Relaxed structures from a DFT study of a Ga dangling bond (backed by three N) near the interface of SiO2 on the polar faces of GaN

They can include metastable forms and reference structures, such as a clean host or a free molecule. Learned potentials proposed many of the starting structures, and made any amorphous part.

A reaction's end (Ga79H6N75O73Si33), relaxed in HSE06:
266
Lattice="11.4786 0 0 -0.4415 11.4701 0 0.483 -0.349 25.1699" pbc="T T T"
N 2.296 8.872 0.446
N 8.453 7.232 0.513
N 4.587 11.136 0.609
N 9.373 4.21 0.705
N 6.241 4.906 0.748
N 3.217 5.757 0.72
N 0.111 6.505 0.724
N 5.405 8.035 0.695
N 10.704 9.589 0.83
N 7.714 10.372 0.847
N 1.884 0.485 0.854
N 10.305 1.214 0.911
N 7.188 1.95 0.9
N 1.003 3.495 0.854
N 4.102 2.747 0.967
Ga 4.066 9.372 1.223
Ga 8.005 5.459 1.266
Ga 1.873 7.085 1.269
Ga 10.248 7.761 1.258
Ga 7.191 8.569 1.33
Ga 1.022 10.114 1.323
Ga 6.752 0.137 1.385
Ga 3.714 0.908 1.353
Ga 8.967 2.458 1.436
Ga 2.756 4.021 1.44
Ga 11.114 4.765 1.367
Ga 4.989 6.226 1.375
Ga 0.557 1.73 1.498
Ga 5.871 3.211 1.526
Ga 9.447 10.913 1.492
N 1.888 7.071 3.249
N 10.241 7.802 3.245
N 4.081 9.342 3.22
N 6.741 0.147 3.342
N 3.672 0.918 3.329
N 11.136 4.751 3.322
N 8.047 5.525 3.256
N 4.974 6.282 3.314
N 7.178 8.561 3.28
N 1.014 10.094 3.282
N 0.575 1.706 3.415
N 8.94 2.467 3.385
N 5.859 3.22 3.437
N 2.758 4.006 3.371
N 9.407 10.872 3.414
Ga 0.111 6.55 3.904
Ga 8.497 7.288 3.936
Ga 5.401 8.074 3.923
Ga 2.339 8.837 3.931
Ga 10.732 9.567 3.943
Ga 1.905 0.405 3.955
Ga 10.278 1.2 4.011
Ga 7.179 1.927 4.005
Ga 4.075 2.707 4
Ga 0.991 3.502 3.994
Ga 9.364 4.269 3.959
Ga 6.303 5.025 3.98
Ga 3.204 5.8 3.953
Ga 7.623 10.342 3.963
Ga 4.533 11.104 3.958
N 1.891 0.408 5.904
N 7.162 1.942 5.939
N 4.071 2.721 5.948
N 0.99 3.49 5.924
N 9.359 4.274 5.908
N 6.29 5.031 5.926
N 3.213 5.795 5.898
N 0.114 6.55 5.876
N 8.494 7.305 5.901
N 5.41 8.073 5.893
N 2.341 8.842 5.89
N 10.737 9.585 5.896
N 7.618 10.35 5.915
N 4.533 11.111 5.92
N 10.275 1.195 5.953
Ga 3.645 0.921 6.548
Ga 0.586 1.694 6.545
Ga 8.927 2.48 6.523
Ga 11.138 4.76 6.523
Ga 1.888 7.06 6.525
Ga 10.262 7.817 6.533
Ga 9.397 10.853 6.517
Ga 6.741 0.156 6.561
Ga 5.85 3.245 6.554
Ga 2.746 4.024 6.551
Ga 8.04 5.534 6.582
Ga 4.967 6.297 6.579
Ga 7.17 8.576 6.556
Ga 4.097 9.333 6.574
Ga 1.016 10.107 6.551
N 8.908 2.482 8.448
N 6.75 0.167 8.517
N 3.642 0.931 8.497
N 0.6 1.679 8.496
N 5.844 3.258 8.503
N 2.721 4.039 8.485
N 11.134 4.734 8.464
N 8.021 5.534 8.549
N 4.97 6.296 8.544
N 1.891 7.059 8.458
N 10.25 7.837 8.497
N 7.173 8.589 8.521
N 4.107 9.334 8.546
N 1.025 10.12 8.516
N 9.407 10.857 8.463
Ga 10.258 1.211 8.991
Ga 0.13 6.53 9.042
Ga 7.158 1.974 9.128
Ga 4.048 2.759 9.056
Ga 0.984 3.47 9.14
Ga 9.366 4.242 9.111
Ga 10.747 9.623 9.121
Ga 7.657 10.372 9.149
Ga 4.533 11.151 9.119
Ga 1.91 0.416 9.205
Ga 6.252 5.014 9.246
Ga 3.189 5.802 9.218
Ga 8.478 7.314 9.156
Ga 5.438 8.051 9.204
Ga 2.311 8.807 9.167
N 10.228 1.232 10.87
N 4.002 2.79 10.939
N 0.077 6.518 10.934
N 9.352 4.213 11.048
N 7.129 1.981 11.082
N 0.919 3.426 11.129
N 3.197 5.792 11.131
N 2.349 8.826 11.099
N 10.798 9.611 11.145
N 7.729 10.401 11.097
N 4.531 11.174 11.101
N 8.479 7.328 11.156
N 5.462 8.079 11.223
N 1.938 0.433 11.262
N 6.242 4.994 11.273
Ga 10.302 7.804 11.4
Ga 11.111 4.781 11.549
Ga 4.095 9.362 11.46
Ga 0.45 1.597 11.637
Ga 9.518 10.966 11.639
Ga 6.783 0.186 11.69
Ga 3.749 1.079 11.713
Ga 8.919 2.435 11.672
Ga 5.725 3.151 11.719
Ga 8.057 5.49 11.739
Ga 2.708 4.026 11.777
Ga 7.231 8.663 11.872
Ga 1.106 10.064 11.91
Ga 4.883 6.289 11.954
Ga 1.834 7.023 12.113
O 10.951 0.298 13.146
O 4.896 2.077 13.198
H 2.656 3.832 13.298
O 6.663 -0.114 13.438
O 9.03 2.033 13.444
O 11.133 5.384 13.411
O 8.491 5.332 13.479
H 0.436 6.032 13.499
O 7.384 8.973 13.662
O 1.47 9.817 13.668
O 4.806 6.332 13.792
Si 9.864 0.911 14.244
Si 9.775 5.383 14.391
Si 7.074 10.389 14.39
O 8.502 11.134 14.735
Si 4.973 2.422 14.805
O 6.131 3.58 14.899
O 3.158 8.049 14.878
Si 2.385 9.471 14.931
O 3.559 10.6 14.965
Si 3.924 6.643 15.107
O 3.522 2.933 15.307
O 9.963 4.097 15.298
O 2.784 5.478 15.318
O 9.803 6.723 15.301
O 10.665 1.575 15.484
O 5.392 1.183 15.74
O 6.118 10.258 15.705
O 0.957 3.49 15.762
Si 2.49 4.01 15.932
O 7.506 5.734 15.996
Si 4.735 11.063 15.979
Si 10.908 3.06 16.083
Si 6.847 4.236 16.201
O 1.544 9.509 16.299
Si 8.64 6.849 16.432
O 4.8 6.742 16.516
O 8.283 8.423 16.631
O 7.9 3.182 16.816
O 10.523 9.842 16.876
O 5.668 4.422 17.293
O 2.687 4.09 17.508
Si 0.519 9.557 17.514
Si 9.049 9.579 17.495
O 4.232 10.776 17.487
O 10.38 3.109 17.628
O 8.116 10.887 17.711
Si 5.305 5.908 17.836
O 9.184 6.373 17.876
Si 8.822 3.086 18.151
O 0.548 8.144 18.327
O 0.946 10.77 18.516
O 6.657 6.39 18.647
O 8.528 1.723 18.941
Si 2.792 4.839 18.913
O 4.111 5.789 18.914
Si 4.865 -0.232 19.025
Si 8 0.206 19.034
O 9.395 9.115 19.012
O 8.39 4.301 19.145
Si 8.175 5.91 19.063
O 6.415 0.159 19.174
O 1.497 5.769 19.177
O 4.013 1.123 19.287
Si 1.01 7.25 19.601
O 2.924 3.623 19.945
Si 1.199 -0.17 20.041
O 3.993 10.004 20.005
O 1.664 1.362 20.276
Si 3.14 2.067 20.282
O 2.273 7.986 20.278
Si 9.459 10.036 20.351
O 8.14 10.955 20.367
O 10.687 11.08 20.423
O 8.619 6.589 20.451
O 11.251 7.042 20.648
Si 2.85 9.337 20.952
O 1.646 10.409 21.046
Si 9.797 7.31 21.297
O 9.564 8.902 21.475
O 3.958 2.179 21.665
O 5.353 0.047 22.347
O 3.238 8.931 22.481
Si 4.831 1.482 22.81
O 9.653 6.735 22.828
O 5.736 8.969 23.416
O 4.926 4.501 23.504
O 1.121 7.66 23.528
O 9.785 2.248 23.623
O 6.033 2.258 23.575
O 8.361 4.421 23.641
O 11.064 4.603 23.553
O 2.333 5.062 23.565
O 1.12 1.196 23.744
O 6.976 6.581 23.664
O 7.787 -0.236 23.819
O 4.277 6.93 23.814
Si 2.288 8.711 23.795
O 8.333 8.652 23.818
Ga 5.603 10.707 23.788
O 9.908 10.67 23.837
Ga 0.767 5.908 23.935
Si 8.529 7.067 23.942
O 1.649 10.213 23.882
O 3.697 1.044 23.954
Ga 6.601 4.019 23.967
Ga 10.854 0.909 24.107
Si 9.791 3.785 24.052
Si 3.78 5.402 24.095
Si 5.738 7.572 24.097
Si 8.445 10.181 24.249
Si 2.313 0.29 24.267
H 7.641 1.567 25.046
H 1.496 3.094 25.002
H 11.133 9.361 24.986
H 4.664 2.418 25.123
